Relaxed structures from a DFT study of the bcc Mo(110) / 7.2 C atoms per nm² / hcp Ru(0001) junction

They can include metastable forms and reference structures, such as a clean host or a free molecule. Learned potentials proposed many of the starting structures, and made any amorphous part.

The stack (C7Mo69Ru75), relaxed in r2SCAN under constraints:
151
Lattice="8.1493 0 0 1.434 11.8575 0 0 0 34" pbc="T T F"
Mo 1.506 0.423 6.5
Mo 4.519 1.27 6.5
Mo 7.532 2.117 6.5
Mo 2.396 2.964 6.5
Mo 5.409 3.811 6.5
Mo 8.422 4.658 6.5
Mo 3.285 5.505 6.5
Mo 6.298 6.352 6.5
Mo 1.162 7.199 6.5
Mo 4.175 8.046 6.5
Mo 7.187 8.893 6.5
Mo 2.051 9.74 6.5
Mo 5.064 10.587 6.5
Mo 8.077 11.434 6.5
Mo 0 0 8.745
Mo 3.013 0.847 8.745
Mo 6.026 1.694 8.745
Mo 0.889 2.541 8.745
Mo 3.902 3.388 8.745
Mo 6.915 4.235 8.745
Mo 1.779 5.082 8.745
Mo 4.792 5.929 8.745
Mo 7.805 6.776 8.745
Mo 2.668 7.623 8.745
Mo 5.681 8.47 8.745
Mo 8.694 9.317 8.745
Mo 3.558 10.164 8.745
Mo 6.57 11.011 8.745
Mo 8.075 11.438 10.935
Mo 1.502 0.462 10.971
Mo 4.503 1.278 10.98
Mo 7.546 2.129 10.989
Mo 2.397 2.979 11.004
Mo 5.417 3.809 11.003
Mo 8.415 4.655 11.012
Mo 3.291 5.508 11.004
Mo 6.31 6.339 11.017
Mo 1.156 7.183 10.991
Mo 4.18 8.039 10.99
Mo 7.178 8.879 10.99
Mo 2.051 9.735 10.967
Mo 5.068 10.583 10.991
Mo 6.052 1.568 13.108
Mo 8.664 9.425 13.111
Mo 3.5 10.3 13.125
Mo 8.151 0.028 13.246
Mo 4.83 5.909 13.243
Mo 6.53 10.996 13.244
Mo 3.012 0.893 13.255
Mo 0.893 2.554 13.304
Mo 3.954 3.377 13.316
Mo 6.889 4.216 13.344
Mo 1.828 5.023 13.251
Mo 7.908 6.774 13.312
Mo 2.663 7.665 13.294
Mo 5.654 8.397 13.3
C 5.609 2.874 14.619
C 0.989 7.987 14.622
C 3.888 8.826 14.566
C 3.38 5.149 14.819
Mo 5.08 10.321 15.394
Mo 8.049 11.473 15.437
Mo 1.492 0.458 15.477
Mo 4.458 1.357 15.59
Mo 7.323 2.141 15.604
Mo 2.438 3.268 15.648
Mo 7.506 8.962 15.563
Mo 2.117 9.512 15.562
Mo 8.281 4.462 15.658
Mo 1.765 6.4 15.714
Mo 6.719 6.476 15.687
Mo 4.204 7.133 15.722
Mo 5.11 4.421 15.817
C 5.701 8.934 16.827
C 1.569 11.393 16.75
C 4.522 11.699 16.788
Ru 5.701 1.187 17.916
Ru 6.999 3.569 17.949
Ru 1.621 8.271 17.947
Ru 3.024 10.666 17.941
Ru 0.212 1.22 17.966
Ru 2.938 1.354 17.969
Ru 4.256 3.517 17.99
Ru 1.541 3.567 17.989
Ru 2.97 5.931 18.034
Ru 5.642 5.926 18.015
Ru 8.38 5.937 17.96
Ru 7.086 8.218 18.044
Ru 8.412 10.599 18.007
Ru 5.777 10.683 18.005
Ru 4.285 8.264 18.055
Ru 1.552 1.983 20.099
Ru 4.303 1.96 20.113
Ru 7.001 1.989 20.097
Ru 2.932 4.345 20.101
Ru 5.647 4.338 20.103
Ru 8.351 4.363 20.105
Ru 1.604 6.723 20.12
Ru 4.311 6.731 20.129
Ru 7.026 6.697 20.132
Ru 2.956 9.11 20.09
Ru 8.416 9.061 20.108
Ru 1.655 11.469 20.125
Ru 4.369 11.471 20.117
Ru 7.09 11.483 20.079
Ru 5.692 9.105 20.159
Ru 0.2 1.186 22.24
Ru 2.924 1.193 22.226
Ru 1.572 3.56 22.223
Ru 4.292 3.552 22.224
Ru 7.01 3.552 22.229
Ru 2.951 5.925 22.237
Ru 5.664 5.921 22.243
Ru 8.385 5.929 22.229
Ru 1.613 8.3 22.238
Ru 7.043 8.299 22.236
Ru 2.991 10.677 22.24
Ru 5.709 10.683 22.235
Ru 8.421 10.67 22.234
Ru 5.647 1.186 22.251
Ru 4.32 8.305 22.252
Ru 1.565 1.978 24.35
Ru 4.282 1.978 24.35
Ru 6.998 1.978 24.35
Ru 2.938 4.35 24.35
Ru 5.655 4.35 24.35
Ru 8.371 4.35 24.35
Ru 1.595 6.721 24.35
Ru 4.312 6.721 24.35
Ru 7.028 6.721 24.35
Ru 2.969 9.093 24.35
Ru 5.685 9.093 24.35
Ru 8.402 9.093 24.35
Ru 1.626 11.464 24.35
Ru 4.342 11.464 24.35
Ru 7.059 11.464 24.35
Ru 0.204 1.185 26.471
Ru 2.921 1.185 26.471
Ru 5.637 1.185 26.471
Ru 1.577 3.556 26.471
Ru 4.294 3.556 26.471
Ru 7.01 3.556 26.471
Ru 2.951 5.928 26.471
Ru 5.667 5.928 26.471
Ru 8.384 5.928 26.471
Ru 1.608 8.299 26.471
Ru 4.324 8.299 26.471
Ru 7.041 8.299 26.471
Ru 2.981 10.671 26.471
Ru 5.698 10.671 26.471
Ru 8.414 10.671 26.471

The stack (C7Mo68Ru75), relaxed in r2SCAN under constraints:
150
Lattice="8.1493 0 0 1.434 11.8575 0 0 0 34" pbc="T T F"
Mo 1.506 0.423 6.5
Mo 4.519 1.27 6.5
Mo 7.532 2.117 6.5
Mo 2.396 2.964 6.5
Mo 5.409 3.811 6.5
Mo 8.422 4.658 6.5
Mo 3.285 5.505 6.5
Mo 6.298 6.352 6.5
Mo 1.162 7.199 6.5
Mo 4.175 8.046 6.5
Mo 7.187 8.893 6.5
Mo 2.051 9.74 6.5
Mo 5.064 10.587 6.5
Mo 8.077 11.434 6.5
Mo 0 0 8.745
Mo 3.013 0.847 8.745
Mo 6.026 1.694 8.745
Mo 0.889 2.541 8.745
Mo 3.902 3.388 8.745
Mo 6.915 4.235 8.745
Mo 1.779 5.082 8.745
Mo 4.792 5.929 8.745
Mo 7.805 6.776 8.745
Mo 2.668 7.623 8.745
Mo 5.681 8.47 8.745
Mo 8.694 9.317 8.745
Mo 3.558 10.164 8.745
Mo 6.57 11.011 8.745
Mo 1.497 0.449 10.953
Mo 4.54 1.271 11.004
Mo 7.534 2.122 11.007
Mo 2.406 2.953 10.988
Mo 5.41 3.795 10.989
Mo 8.424 4.659 10.979
Mo 3.297 5.503 10.991
Mo 6.297 6.357 10.987
Mo 1.158 7.197 10.97
Mo 4.165 8.034 11.001
Mo 7.17 8.881 11.018
Mo 2.039 9.736 10.972
Mo 5.077 10.568 10.97
Mo 8.058 11.464 10.992
Mo 3.081 0.713 13.121
Mo 8.657 9.473 13.148
Mo 3.458 10.247 13.136
Mo 6.961 4.176 13.213
Mo 1.8 5.064 13.16
Mo 4.887 5.85 13.239
Mo 0.018 0.068 13.254
Mo 6.061 1.706 13.332
Mo 0.984 2.521 13.304
Mo 3.908 3.339 13.326
Mo 7.798 6.854 13.323
Mo 2.607 7.607 13.321
Mo 5.534 8.544 13.287
Mo 6.571 10.999 13.338
C 2.71 2.056 14.639
C 9.004 7.998 14.624
C 3.811 8.754 14.633
C 8.526 4.239 14.73
C 6.168 7.105 14.681
C 3.371 5.215 14.764
Mo 1.594 0.558 15.61
Mo 4.479 1.161 15.57
Mo 7.533 2.423 15.576
Mo 1.494 6.3 15.636
Mo 7.261 8.831 15.613
Mo 1.99 9.414 15.598
Mo 4.688 10.352 15.632
Mo 8.488 11.539 15.595
Mo 2.153 3.66 15.73
Mo 5.021 4.025 15.696
Mo 7.04 5.529 15.702
Mo 4.311 7 15.667
C 6.61 10.945 16.051
Ru 3.189 5.238 17.745
Ru 0.261 0.525 17.827
Ru 5.74 0.505 17.838
Ru 8.624 9.941 17.835
Ru 3.071 0.513 17.872
Ru 1.663 2.745 17.914
Ru 4.4 2.752 17.856
Ru 7.06 2.957 17.896
Ru 8.595 5.267 17.898
Ru 7.214 7.515 17.877
Ru 1.841 7.615 17.863
Ru 3.174 10.021 17.868
Ru 5.875 9.977 17.905
Ru 5.849 5.311 17.966
Ru 4.519 7.647 17.994
Ru 0.31 2.066 20.012
Ru 3.053 2.063 20.013
Ru 5.777 2.059 19.988
Ru 1.76 4.417 19.979
Ru 4.433 4.425 20.02
Ru 7.174 4.448 20.037
Ru 3.122 6.797 19.978
Ru 5.837 6.825 20.046
Ru 8.575 6.811 19.977
Ru 1.772 9.198 20
Ru 4.491 9.212 20.036
Ru 7.231 9.164 20.013
Ru 5.86 11.544 19.999
Ru 8.569 11.532 20.011
Ru 3.109 11.558 19.993
Ru 0.341 0.488 22.119
Ru 3.063 0.484 22.105
Ru 5.78 0.485 22.115
Ru 1.715 2.855 22.127
Ru 4.437 2.856 22.121
Ru 7.149 2.864 22.137
Ru 3.1 5.231 22.113
Ru 5.812 5.228 22.123
Ru 8.544 5.237 22.114
Ru 1.766 7.606 22.116
Ru 4.469 7.609 22.136
Ru 7.206 7.602 22.123
Ru 3.124 9.98 22.126
Ru 5.855 9.978 22.127
Ru 8.564 9.973 22.123
Ru 0.365 2.068 24.238
Ru 3.081 2.068 24.238
Ru 5.797 2.068 24.238
Ru 1.738 4.439 24.238
Ru 4.454 4.439 24.238
Ru 7.171 4.439 24.238
Ru 3.111 6.811 24.238
Ru 5.828 6.811 24.238
Ru 8.544 6.811 24.238
Ru 1.768 9.183 24.238
Ru 4.485 9.183 24.238
Ru 7.201 9.183 24.238
Ru 3.142 11.554 24.238
Ru 5.858 11.554 24.238
Ru 8.575 11.554 24.238
Ru 0.352 0.49 26.36
Ru 3.069 0.49 26.36
Ru 5.785 0.49 26.36
Ru 1.726 2.861 26.36
Ru 4.442 2.861 26.36
Ru 7.158 2.861 26.36
Ru 3.099 5.233 26.36
Ru 5.815 5.233 26.36
Ru 8.532 5.233 26.36
Ru 1.756 7.604 26.36
Ru 4.472 7.604 26.36
Ru 7.189 7.604 26.36
Ru 3.129 9.976 26.36
Ru 5.846 9.976 26.36
Ru 8.562 9.976 26.36

The stack (C7Mo68Ru75), relaxed in r2SCAN under constraints:
150
Lattice="8.1493 0 0 1.434 11.8575 0 0 0 34" pbc="T T F"
Mo 1.506 0.423 6.5
Mo 4.519 1.27 6.5
Mo 7.532 2.117 6.5
Mo 2.396 2.964 6.5
Mo 5.409 3.811 6.5
Mo 8.422 4.658 6.5
Mo 3.285 5.505 6.5
Mo 6.298 6.352 6.5
Mo 1.162 7.199 6.5
Mo 4.175 8.046 6.5
Mo 7.187 8.893 6.5
Mo 2.051 9.74 6.5
Mo 5.064 10.587 6.5
Mo 8.077 11.434 6.5
Mo 0 0 8.745
Mo 3.013 0.847 8.745
Mo 6.026 1.694 8.745
Mo 0.889 2.541 8.745
Mo 3.902 3.388 8.745
Mo 6.915 4.235 8.745
Mo 1.779 5.082 8.745
Mo 4.792 5.929 8.745
Mo 7.805 6.776 8.745
Mo 2.668 7.623 8.745
Mo 5.681 8.47 8.745
Mo 8.694 9.317 8.745
Mo 3.558 10.164 8.745
Mo 6.57 11.011 8.745
Mo 1.513 0.427 10.963
Mo 4.52 1.259 11.005
Mo 7.538 2.115 11.002
Mo 2.403 2.967 11.011
Mo 5.409 3.808 11.004
Mo 8.409 4.654 10.972
Mo 3.272 5.498 10.988
Mo 6.283 6.34 10.983
Mo 1.17 7.196 10.969
Mo 4.17 8.067 10.975
Mo 7.182 8.904 10.987
Mo 2.044 9.746 10.977
Mo 5.081 10.599 11.005
Mo 8.084 11.415 10.983
Mo 7.786 6.847 13.143
Mo 3.526 10.318 13.131
Mo 6.111 1.552 13.167
Mo 0.947 2.413 13.16
Mo 4.686 5.962 13.191
Mo 8.676 9.347 13.237
Mo 3.071 0.862 13.346
Mo 4.041 3.297 13.321
Mo 1.712 5.022 13.295
Mo 2.631 7.698 13.265
Mo 5.616 8.472 13.279
Mo 6.583 10.975 13.318
Mo 1.456 11.832 13.328
Mo 6.932 4.211 13.391
C 3.297 4.765 14.601
C 3.902 8.988 14.606
C 5.709 2.983 14.701
C 8.617 3.887 14.674
C 6.258 6.672 14.681
C 0.998 7.651 14.8
Mo 7.584 2.247 15.542
Mo 5.103 10.509 15.544
Mo 1.513 0.362 15.617
Mo 4.702 1.366 15.592
Mo 2.209 3.147 15.587
Mo 5.147 4.835 15.593
Mo 8.064 5.741 15.56
Mo 7.309 8.61 15.55
Mo 2.063 9.401 15.617
Mo 8.132 11.377 15.614
Mo 2.513 6.292 15.75
Mo 4.742 7.63 15.827
C 6.778 4.786 16.953
Ru 1.212 1.667 17.832
Ru 6.703 11.108 17.779
Ru 1.406 11.151 17.779
Ru 6.653 1.569 17.851
Ru 3.92 1.668 17.9
Ru 8.207 3.962 17.937
Ru 2.696 4.115 17.887
Ru 6.727 6.533 17.899
Ru 2.733 8.683 17.905
Ru 8.175 8.786 17.887
Ru 5.411 8.878 17.887
Ru 4.056 11.126 17.873
Ru 5.318 3.95 18.019
Ru 3.956 6.34 17.981
Ru 1.262 6.365 17.977
Ru 1.246 0.089 20.011
Ru 3.964 0.082 19.982
Ru 6.702 0.054 19.994
Ru 5.331 2.394 20.022
Ru 8.033 2.415 20.004
Ru 2.604 2.457 20.041
Ru 1.299 4.817 20.035
Ru 6.729 4.829 20.047
Ru 8.069 7.216 20.016
Ru 1.35 9.581 19.998
Ru 4.038 9.565 20.014
Ru 6.789 9.575 20.001
Ru 4.027 4.809 20.08
Ru 2.662 7.191 20.081
Ru 5.375 7.207 20.053
Ru 3.972 1.648 22.142
Ru 1.261 1.652 22.13
Ru 2.642 4.024 22.147
Ru 8.073 4.016 22.138
Ru 6.732 6.402 22.147
Ru 5.402 8.784 22.127
Ru 8.115 8.779 22.147
Ru 4.045 11.145 22.127
Ru 6.761 11.145 22.116
Ru 9.481 11.14 22.133
Ru 6.698 1.64 22.153
Ru 5.37 4.01 22.158
Ru 1.287 6.399 22.161
Ru 4.019 6.403 22.164
Ru 2.674 8.774 22.155
Ru 1.255 0.074 24.259
Ru 3.971 0.074 24.259
Ru 6.687 0.074 24.259
Ru 2.628 2.446 24.259
Ru 5.344 2.446 24.259
Ru 8.061 2.446 24.259
Ru 1.285 4.817 24.259
Ru 4.001 4.817 24.259
Ru 6.718 4.817 24.259
Ru 2.658 7.189 24.259
Ru 5.375 7.189 24.259
Ru 8.091 7.189 24.259
Ru 1.315 9.56 24.259
Ru 4.032 9.56 24.259
Ru 6.748 9.56 24.259
Ru 1.267 1.652 26.381
Ru 3.983 1.652 26.381
Ru 6.7 1.652 26.381
Ru 2.64 4.024 26.381
Ru 5.357 4.024 26.381
Ru 8.073 4.024 26.381
Ru 1.297 6.395 26.381
Ru 4.014 6.395 26.381
Ru 6.73 6.395 26.381
Ru 2.671 8.767 26.381
Ru 5.387 8.767 26.381
Ru 8.104 8.767 26.381
Ru 4.044 11.138 26.381
Ru 6.76 11.138 26.381
Ru 9.477 11.138 26.381

The stack (C7Mo68Ru75), relaxed in r2SCAN under constraints:
150
Lattice="8.1493 0 0 1.434 11.8575 0 0 0 34" pbc="T T F"
Mo 1.506 0.423 6.5
Mo 4.519 1.27 6.5
Mo 7.532 2.117 6.5
Mo 2.396 2.964 6.5
Mo 5.409 3.811 6.5
Mo 8.422 4.658 6.5
Mo 3.285 5.505 6.5
Mo 6.298 6.352 6.5
Mo 1.162 7.199 6.5
Mo 4.175 8.046 6.5
Mo 7.187 8.893 6.5
Mo 2.051 9.74 6.5
Mo 5.064 10.587 6.5
Mo 8.077 11.434 6.5
Mo 0 0 8.745
Mo 3.013 0.847 8.745
Mo 6.026 1.694 8.745
Mo 0.889 2.541 8.745
Mo 3.902 3.388 8.745
Mo 6.915 4.235 8.745
Mo 1.779 5.082 8.745
Mo 4.792 5.929 8.745
Mo 7.805 6.776 8.745
Mo 2.668 7.623 8.745
Mo 5.681 8.47 8.745
Mo 8.694 9.317 8.745
Mo 3.558 10.164 8.745
Mo 6.57 11.011 8.745
Mo 1.508 0.433 10.981
Mo 4.554 1.264 10.998
Mo 7.55 2.11 11.011
Mo 2.407 2.959 11.017
Mo 5.417 3.821 11.036
Mo 8.429 4.655 11.001
Mo 3.269 5.489 10.983
Mo 6.283 6.36 10.966
Mo 1.132 7.196 10.952
Mo 4.166 8.035 10.961
Mo 7.179 8.91 10.981
Mo 2.042 9.751 10.958
Mo 5.083 10.574 10.963
Mo 8.076 11.446 11.017
Mo 3.097 0.662 13.139
Mo 2.571 7.676 13.143
Mo 6.969 4.183 13.184
Mo 7.704 6.855 13.233
Mo 5.594 8.548 13.201
Mo 8.684 9.368 13.208
Mo 3.507 10.15 13.2
Mo 0.059 0.017 13.252
Mo 6.105 1.684 13.341
Mo 0.985 2.55 13.349
Mo 3.899 3.217 13.31
Mo 1.79 5.136 13.283
Mo 4.743 5.915 13.286
Mo 6.623 10.995 13.332
C 3.528 4.848 14.608
C 6.431 5.707 14.566
C 2.735 2.039 14.662
C 3.927 8.411 14.728
C 0.98 7.683 14.795
Mo 7.63 2.297 15.529
Mo 5.428 4.091 15.505
Mo 1.659 0.509 15.58
Mo 4.521 1.167 15.594
Mo 2.863 6.59 15.615
Mo 7.398 8.952 15.57
Mo 2.08 9.345 15.607
Mo 4.733 10.259 15.564
Mo 8.513 11.514 15.598
Mo 8.229 5.916 15.687
Mo 5.515 7.229 15.699
Mo 2.259 3.69 15.772
C 6.598 10.973 16.059
C 7.192 4.087 16.765
Ru 0.293 0.3 17.822
Ru 3.05 0.254 17.827
Ru 4.35 2.588 17.832
Ru 1.726 7.344 17.841
Ru 5.869 9.687 17.84
Ru 8.623 9.736 17.842
Ru 5.729 0.238 17.875
Ru 1.692 2.475 17.91
Ru 8.588 4.924 17.95
Ru 3.147 4.983 17.893
Ru 5.792 5.019 17.925
Ru 4.41 7.332 17.942
Ru 7.195 7.371 17.866
Ru 3.187 9.756 17.878
Ru 7.096 2.553 18.026
Ru 0.333 1.794 20.043
Ru 3.062 1.799 20.012
Ru 5.736 1.792 20.025
Ru 1.758 4.155 20.017
Ru 4.457 4.186 20.009
Ru 3.059 6.548 20.016
Ru 8.53 6.535 20.003
Ru 5.818 6.567 20.015
Ru 1.766 8.928 19.986
Ru 4.489 8.922 19.997
Ru 7.222 8.912 20.01
Ru 3.117 11.293 19.996
Ru 5.844 11.268 19.999
Ru 8.56 11.279 20.022
Ru 7.157 4.184 20.076
Ru 0.336 0.218 22.127
Ru 3.055 0.219 22.111
Ru 5.766 0.217 22.127
Ru 1.71 2.587 22.143
Ru 4.418 2.6 22.145
Ru 3.092 4.973 22.132
Ru 5.797 4.979 22.145
Ru 8.531 4.972 22.145
Ru 1.74 7.346 22.131
Ru 4.451 7.34 22.13
Ru 7.183 7.343 22.137
Ru 3.118 9.711 22.125
Ru 5.838 9.708 22.122
Ru 8.555 9.71 22.126
Ru 7.138 2.59 22.153
Ru 0.352 1.805 24.249
Ru 3.069 1.805 24.249
Ru 5.785 1.805 24.249
Ru 1.726 4.176 24.249
Ru 4.442 4.176 24.249
Ru 7.159 4.176 24.249
Ru 3.099 6.548 24.249
Ru 5.816 6.548 24.249
Ru 8.532 6.548 24.249
Ru 1.756 8.919 24.249
Ru 4.472 8.919 24.249
Ru 7.189 8.919 24.249
Ru 3.129 11.291 24.249
Ru 5.846 11.291 24.249
Ru 8.562 11.291 24.249
Ru 0.34 0.227 26.37
Ru 3.056 0.227 26.37
Ru 5.773 0.227 26.37
Ru 1.713 2.598 26.37
Ru 4.43 2.598 26.37
Ru 7.146 2.598 26.37
Ru 3.087 4.97 26.37
Ru 5.803 4.97 26.37
Ru 8.52 4.97 26.37
Ru 1.744 7.341 26.37
Ru 4.46 7.341 26.37
Ru 7.176 7.341 26.37
Ru 3.117 9.713 26.37
Ru 5.833 9.713 26.37
Ru 8.55 9.713 26.37

The stack (C7Mo69Ru75), relaxed in r2SCAN under constraints:
151
Lattice="8.1493 0 0 1.434 11.8575 0 0 0 34" pbc="T T F"
Mo 1.506 0.423 6.5
Mo 4.519 1.27 6.5
Mo 7.532 2.117 6.5
Mo 2.396 2.964 6.5
Mo 5.409 3.811 6.5
Mo 8.422 4.658 6.5
Mo 3.285 5.505 6.5
Mo 6.298 6.352 6.5
Mo 1.162 7.199 6.5
Mo 4.175 8.046 6.5
Mo 7.187 8.893 6.5
Mo 2.051 9.74 6.5
Mo 5.064 10.587 6.5
Mo 8.077 11.434 6.5
Mo 0 0 8.745
Mo 3.013 0.847 8.745
Mo 6.026 1.694 8.745
Mo 0.889 2.541 8.745
Mo 3.902 3.388 8.745
Mo 6.915 4.235 8.745
Mo 1.779 5.082 8.745
Mo 4.792 5.929 8.745
Mo 7.805 6.776 8.745
Mo 2.668 7.623 8.745
Mo 5.681 8.47 8.745
Mo 8.694 9.317 8.745
Mo 3.558 10.164 8.745
Mo 6.57 11.011 8.745
Mo 1.515 0.413 10.975
Mo 4.547 1.261 10.97
Mo 7.532 2.11 10.971
Mo 2.416 2.956 10.978
Mo 5.413 3.822 11.006
Mo 8.435 4.654 10.978
Mo 3.291 5.489 11.019
Mo 6.27 6.386 10.991
Mo 1.139 7.183 10.969
Mo 4.175 8.021 10.993
Mo 7.174 8.893 11.008
Mo 2.036 9.755 10.962
Mo 5.07 10.575 10.99
Mo 8.085 11.439 11.006
Mo 6.893 4.408 13.109
Mo 2.584 7.651 13.116
Mo 3.113 0.765 13.204
Mo 0.892 2.534 13.19
Mo 7.762 6.835 13.231
Mo 8.694 9.334 13.236
Mo 3.555 10.041 13.19
Mo 6.58 10.981 13.249
Mo 6.085 1.689 13.313
Mo 3.96 3.296 13.262
Mo 1.79 5.099 13.295
Mo 5.617 8.449 13.321
Mo 1.514 11.832 13.288
Mo 4.71 5.927 13.443
C 7.393 2.943 14.446
C 3.291 11.621 14.546
C 2.278 3.32 14.553
C 2.908 6.277 14.735
Mo 5.915 3.829 15.649
Mo 0.962 6.631 15.632
Mo 7.485 8.873 15.568
Mo 4.9 10.609 15.574
Mo 7.686 11.338 15.598
Mo 2.093 1.45 15.726
Mo 4.635 1.469 15.695
Mo 6.136 6.625 15.651
Mo 3.458 8.113 15.705
Mo 0.639 3.837 15.779
Mo 3.341 4.556 15.801
Mo 2.068 10.526 15.774
Mo 7.581 1.49 15.875
C 5.468 8.637 16.166
C 1.39 8.576 16.347
C 7.486 5.313 16.445
Ru 6.19 9.97 17.837
Ru 0.709 0.48 17.919
Ru 3.412 0.51 17.9
Ru 4.742 2.924 17.942
Ru 4.833 7.591 17.942
Ru 3.487 9.973 17.94
Ru 8.859 9.952 17.907
Ru 6.087 0.535 17.974
Ru 2.045 2.931 17.954
Ru 7.453 2.918 17.996
Ru 0.731 5.277 18.036
Ru 6.116 5.254 18.015
Ru 2.113 7.598 18.019
Ru 7.541 7.602 17.989
Ru 3.426 5.298 18.128
Ru 2.049 1.304 20.051
Ru 4.746 1.311 20.074
Ru 7.488 1.307 20.064
Ru 0.699 3.66 20.122
Ru 3.414 3.68 20.116
Ru 6.117 3.66 20.125
Ru 7.502 6.041 20.143
Ru 3.464 8.431 20.112
Ru 6.173 8.429 20.086
Ru 8.879 8.424 20.113
Ru 2.109 10.768 20.058
Ru 4.826 10.784 20.059
Ru 7.531 10.801 20.061
Ru 2.074 6.052 20.174
Ru 4.791 6.068 20.155
Ru 0.683 0.509 22.203
Ru 3.398 0.508 22.203
Ru 6.117 0.517 22.211
Ru 2.055 2.874 22.223
Ru 4.77 2.874 22.221
Ru 7.487 2.872 22.225
Ru 0.707 5.249 22.234
Ru 6.146 5.25 22.231
Ru 2.092 7.648 22.23
Ru 4.809 7.647 22.225
Ru 7.517 7.636 22.214
Ru 3.463 10.014 22.213
Ru 6.177 10.01 22.201
Ru 8.892 10.009 22.209
Ru 3.431 5.252 22.254
Ru 2.043 1.307 24.334
Ru 4.76 1.307 24.334
Ru 7.476 1.307 24.334
Ru 0.7 3.679 24.334
Ru 3.417 3.679 24.334
Ru 6.133 3.679 24.334
Ru 2.074 6.05 24.334
Ru 4.79 6.05 24.334
Ru 7.507 6.05 24.334
Ru 3.447 8.422 24.334
Ru 6.163 8.422 24.334
Ru 8.88 8.422 24.334
Ru 2.104 10.793 24.334
Ru 4.82 10.793 24.334
Ru 7.537 10.793 24.334
Ru 0.682 0.514 26.455
Ru 3.399 0.514 26.455
Ru 6.115 0.514 26.455
Ru 2.056 2.885 26.455
Ru 4.772 2.885 26.455
Ru 7.489 2.885 26.455
Ru 0.713 5.257 26.455
Ru 3.429 5.257 26.455
Ru 6.146 5.257 26.455
Ru 2.086 7.628 26.455
Ru 4.803 7.628 26.455
Ru 7.519 7.628 26.455
Ru 3.459 10 26.455
Ru 6.176 10 26.455
Ru 8.892 10 26.455

The stack (C7Mo69Ru75), relaxed in r2SCAN under constraints:
151
Lattice="8.1493 0 0 1.434 11.8575 0 0 0 34" pbc="T T F"
Mo 1.506 0.423 6.5
Mo 4.519 1.27 6.5
Mo 7.532 2.117 6.5
Mo 2.396 2.964 6.5
Mo 5.409 3.811 6.5
Mo 8.422 4.658 6.5
Mo 3.285 5.505 6.5
Mo 6.298 6.352 6.5
Mo 1.162 7.199 6.5
Mo 4.175 8.046 6.5
Mo 7.187 8.893 6.5
Mo 2.051 9.74 6.5
Mo 5.064 10.587 6.5
Mo 8.077 11.434 6.5
Mo 0 0 8.745
Mo 3.013 0.847 8.745
Mo 6.026 1.694 8.745
Mo 0.889 2.541 8.745
Mo 3.902 3.388 8.745
Mo 6.915 4.235 8.745
Mo 1.779 5.082 8.745
Mo 4.792 5.929 8.745
Mo 7.805 6.776 8.745
Mo 2.668 7.623 8.745
Mo 5.681 8.47 8.745
Mo 8.694 9.317 8.745
Mo 3.558 10.164 8.745
Mo 6.57 11.011 8.745
Mo 8.088 11.408 10.95
Mo 1.505 0.458 10.967
Mo 4.5 1.272 10.962
Mo 7.552 2.14 10.975
Mo 2.4 2.987 11.013
Mo 5.417 3.812 10.999
Mo 8.424 4.668 11.032
Mo 3.283 5.502 11.018
Mo 6.299 6.347 11.019
Mo 1.146 7.192 10.994
Mo 4.177 8.035 10.986
Mo 7.178 8.881 11.005
Mo 2.041 9.734 10.962
Mo 5.07 10.581 10.979
Mo 6.084 1.546 13.071
Mo 3.515 10.281 13.107
Mo 0.048 0.003 13.196
Mo 2.662 7.702 13.195
Mo 8.686 9.325 13.248
Mo 6.54 10.979 13.213
Mo 3.013 0.873 13.264
Mo 0.904 2.559 13.286
Mo 3.955 3.335 13.292
Mo 6.906 4.253 13.34
Mo 1.805 5.108 13.331
Mo 4.801 5.906 13.252
Mo 7.81 6.801 13.286
Mo 5.608 8.427 13.332
C 5.647 2.805 14.563
C 3.876 8.827 14.577
C 3.478 4.904 14.827
Mo 5.034 10.44 15.441
Mo 8.112 11.518 15.351
Mo 1.474 0.431 15.538
Mo 4.441 1.328 15.535
Mo 7.438 2.248 15.538
Mo 2.393 3.093 15.647
C 2.317 5.342 15.64
Mo 3.887 6.991 15.634
Mo 1.125 7.108 15.592
Mo 7.364 9.055 15.574
Mo 2.199 9.517 15.591
Mo 8.341 4.607 15.655
Mo 6.495 6.589 15.657
Mo 5.248 4.292 15.841
C 5.493 8.436 16.482
C 1.472 11.29 16.752
C 6.552 11.408 16.758
Ru 2.566 5.841 17.792
Ru 8.099 1.135 17.902
Ru 2.612 1.19 17.854
Ru 3.949 3.425 17.914
Ru 6.731 3.481 17.901
Ru 8.039 5.903 17.928
Ru 1.241 8.273 17.931
Ru 3.981 8.263 17.914
Ru 8.089 10.578 17.948
Ru 5.336 1.168 17.98
Ru 1.257 3.443 17.964
Ru 5.318 5.857 17.963
Ru 6.726 8.145 18.024
Ru 2.763 10.582 18.035
Ru 5.331 10.583 18.079
Ru 1.257 1.907 20.044
Ru 2.624 4.309 20.01
Ru 1.279 6.674 20.049
Ru 3.96 6.666 20.021
Ru 3.991 1.911 20.07
Ru 6.706 1.927 20.064
Ru 5.329 4.288 20.053
Ru 8.045 4.305 20.07
Ru 6.698 6.63 20.104
Ru 2.641 9.019 20.096
Ru 5.357 9.019 20.121
Ru 8.09 9.033 20.082
Ru 4.047 11.434 20.104
Ru 6.769 11.411 20.106
Ru 9.464 11.408 20.115
Ru 5.327 1.142 22.214
Ru 8.045 1.135 22.2
Ru 2.611 1.15 22.205
Ru 1.263 3.503 22.174
Ru 3.975 3.506 22.175
Ru 6.695 3.505 22.18
Ru 2.631 5.871 22.181
Ru 5.333 5.871 22.195
Ru 8.073 5.873 22.189
Ru 1.29 8.239 22.211
Ru 3.998 8.235 22.196
Ru 6.725 8.241 22.209
Ru 2.672 10.615 22.194
Ru 5.385 10.616 22.208
Ru 8.102 10.621 22.213
Ru 1.248 1.925 24.31
Ru 3.965 1.925 24.31
Ru 6.681 1.925 24.31
Ru 2.622 4.296 24.31
Ru 5.338 4.296 24.31
Ru 8.055 4.296 24.31
Ru 1.279 6.668 24.31
Ru 3.995 6.668 24.31
Ru 6.712 6.668 24.31
Ru 2.652 9.039 24.31
Ru 5.369 9.039 24.31
Ru 8.085 9.039 24.31
Ru 4.026 11.411 24.31
Ru 6.742 11.411 24.31
Ru 9.458 11.411 24.31
Ru 2.604 1.131 26.431
Ru 5.32 1.131 26.431
Ru 8.037 1.131 26.431
Ru 1.261 3.503 26.431
Ru 3.977 3.503 26.431
Ru 6.694 3.503 26.431
Ru 2.634 5.874 26.431
Ru 5.351 5.874 26.431
Ru 8.067 5.874 26.431
Ru 1.291 8.246 26.431
Ru 4.008 8.246 26.431
Ru 6.724 8.246 26.431
Ru 2.665 10.617 26.431
Ru 5.381 10.617 26.431
Ru 8.098 10.617 26.431
